Relaxed crystal structures

Ca3BeON2 (P4/mmm), relaxed in r2SCAN:
{"group": "P4/mmm", "cell": {"a": 3.504, "c": 8.11}, "sites": [["Ca", "1a", 0, 0, 0], ["Ca", "2h", 0.5, 0.5, 0.2826], ["Be", "1b", 0, 0, 0.5], ["O", "1c", 0.5, 0.5, 0], ["N", "2g", 0, 0, 0.3106]]}

CaYON (P4/mmm), relaxed in r2SCAN:
{"group": "P4/mmm", "cell": {"a": 3.424, "c": 4.867}, "sites": [["Ca", "1a", 0, 0, 0], ["O", "1c", 0.5, 0.5, 0], ["Y", "1d", 0.5, 0.5, 0.5], ["N", "1b", 0, 0, 0.5]]}

CaY3ON3 (P4/mmm), relaxed in r2SCAN:
{"group": "P4/mmm", "cell": {"a": 3.446, "c": 9.761}, "sites": [["Ca", "1a", 0, 0, 0], ["O", "1c", 0.5, 0.5, 0], ["Y", "2h", 0.5, 0.5, 0.2497], ["N", "2g", 0, 0, 0.2518], ["Y", "1b", 0, 0, 0.5], ["N", "1d", 0.5, 0.5, 0.5]]}

CaY4ON4 (I4/mmm), relaxed in r2SCAN:
{"group": "I4/mmm", "cell": {"a": 3.45, "c": 24.419}, "sites": [["Ca", "2a", 0, 0, 0], ["O", "2b", 0, 0, 0.5], ["N", "4e", 0, 0, 0.1007], ["Y", "4e", 0, 0, 0.1997], ["N", "4e", 0, 0, 0.3007], ["Y", "4e", 0, 0, 0.4002]]}

CaLu3ON3 (P4/mmm), relaxed in r2SCAN:
{"group": "P4/mmm", "cell": {"a": 3.353, "c": 9.552}, "sites": [["Ca", "1a", 0, 0, 0], ["O", "1c", 0.5, 0.5, 0], ["Lu", "2h", 0.5, 0.5, 0.2533], ["N", "2g", 0, 0, 0.2553], ["Lu", "1b", 0, 0, 0.5], ["N", "1d", 0.5, 0.5, 0.5]]}
